Relaxed surfaces of Li3Pt3As2 (Cmcm)

Miller indices refer to the conventional cell with roughly a = 4.3 Å, b = 9.1 Å, c = 12.9 Å. A slab's termination, or an adsorbate's site, needn't be the most stable one. Unless it was free, the lattice is the bulk crystal's, which may come from another functional.

A (110) slab (8 As, 12 Li and 12 Pt atoms), relaxed in RPBE with the first 14 atoms held:
32
Lattice="5.0475 0 0 0 13.0725 0 0 0 21.5437" pbc="T T F"
Pt 4.189 0.858 9.286
Pt 4.189 5.678 9.286
Li 0.027 3.268 9.703
As 0.204 7.938 9.787
As 0.204 11.67 9.787
Li 1.801 1.292 10.54
Li 1.801 5.245 10.54
Li 2.786 7.828 11.004
Li 2.786 11.781 11.004
As 4.383 1.402 11.757
As 4.383 5.134 11.757
Li 4.56 9.804 11.841
Pt 0.398 7.394 12.258
Pt 0.398 12.214 12.258
Li 4.674 7.371 7.258
Li 4.674 12.238 7.258
As 1.261 1.344 7.901
As 1.261 5.193 7.901
Li 1.339 9.804 8.088
Pt 2.242 7.392 8.521
Pt 2.242 12.217 8.521
Pt 2.557 3.268 8.658
Pt 3.826 9.804 8.966
Pt 0.76 3.268 12.577
Pt 2.03 9.804 12.886
Pt 2.345 0.855 13.022
Pt 2.345 5.681 13.022
Li 3.247 3.268 13.456
As 3.326 7.88 13.642
As 3.326 11.729 13.642
Li 4.96 0.834 14.285
Li 4.96 5.702 14.285

A (110) slab (8 As, 12 Li and 12 Pt atoms), relaxed in RPBE with the first 18 atoms held:
32
Lattice="5.0475 0 0 0 13.0725 0 0 0 21.5437" pbc="T T F"
Li 4.674 7.371 6.008
Li 4.674 12.238 6.008
As 1.261 1.344 6.651
As 1.261 5.193 6.651
Li 1.339 9.804 6.838
Pt 2.242 7.392 7.271
Pt 2.242 12.217 7.271
Pt 2.557 3.268 7.408
Pt 3.826 9.804 7.716
Pt 4.189 0.858 8.036
Pt 4.189 5.678 8.036
Li 0.027 3.268 8.453
As 0.204 7.938 8.537
As 0.204 11.67 8.537
Li 1.801 1.292 9.29
Li 1.801 5.245 9.29
Li 2.786 7.828 9.754
Li 2.786 11.781 9.754
As 4.452 1.372 10.544
As 4.452 5.165 10.544
Li 4.432 9.804 10.595
Pt 0.356 7.5 11.095
Pt 0.356 12.109 11.095
Pt 0.782 3.268 11.327
Pt 2.345 0.828 11.743
Pt 2.345 5.709 11.743
Pt 1.943 9.804 11.657
Li 3.26 3.268 12.158
As 3.281 7.906 12.427
As 3.281 11.703 12.427
Li 4.966 0.771 13.061
Li 4.966 5.765 13.061

A (110) slab with S added as an adsorbate (8 As, 12 Li, 12 Pt and 1 S atoms), relaxed in RPBE with the first 18 atoms held:
33
Lattice="5.0475 0 0 0 13.0725 0 0 0 21.5437" pbc="T T F"
Li 4.674 7.371 6.008
Li 4.674 12.238 6.008
As 1.261 1.344 6.651
As 1.261 5.193 6.651
Li 1.339 9.804 6.838
Pt 2.242 7.392 7.271
Pt 2.242 12.217 7.271
Pt 2.557 3.268 7.408
Pt 3.826 9.804 7.716
Pt 4.189 0.858 8.036
Pt 4.189 5.678 8.036
Li 0.027 3.268 8.453
As 0.204 7.938 8.537
As 0.204 11.67 8.537
Li 1.801 1.292 9.29
Li 1.801 5.245 9.29
Li 2.786 7.828 9.754
Li 2.786 11.781 9.754
As 4.403 5.139 10.475
Li 4.46 9.805 10.517
As 4.438 1.375 10.554
Pt 0.342 7.485 11.062
Pt 0.426 12.107 11.051
Pt 0.678 3.432 11.547
Pt 1.955 9.736 11.616
Pt 2.401 5.801 11.748
Pt 2.408 0.738 11.898
As 3.371 11.592 12.339
Li 3.284 3.312 12.383
As 3.369 7.94 12.484
Li 0.024 5.733 13.077
Li 4.891 0.667 13.239
S 1.527 2.324 13.503

A (110) slab with S added as an adsorbate (8 As, 12 Li, 12 Pt and 1 S atoms), relaxed in RPBE with the first 18 atoms held:
33
Lattice="5.0475 0 0 0 13.0725 0 0 0 21.5437" pbc="T T F"
Li 4.674 7.371 6.008
Li 4.674 12.238 6.008
As 1.261 1.344 6.651
As 1.261 5.193 6.651
Li 1.339 9.804 6.838
Pt 2.242 7.392 7.271
Pt 2.242 12.217 7.271
Pt 2.557 3.268 7.408
Pt 3.826 9.804 7.716
Pt 4.189 0.858 8.036
Pt 4.189 5.678 8.036
Li 0.027 3.268 8.453
As 0.204 7.938 8.537
As 0.204 11.67 8.537
Li 1.801 1.292 9.29
Li 1.801 5.245 9.29
Li 2.786 7.828 9.754
Li 2.786 11.781 9.754
As 4.481 1.454 10.475
As 4.481 5.082 10.475
Li 4.469 9.804 10.567
Pt 0.331 7.438 11.132
Pt 0.331 12.171 11.132
Pt 0.765 3.268 11.477
Pt 2.514 0.693 11.676
Pt 2.514 5.844 11.676
Pt 1.935 9.804 11.657
As 3.346 7.996 12.486
As 3.346 11.613 12.486
Li 0.27 1.011 13.203
Li 3.087 3.268 13.161
Li 0.27 5.526 13.203
S 0.563 3.268 13.909
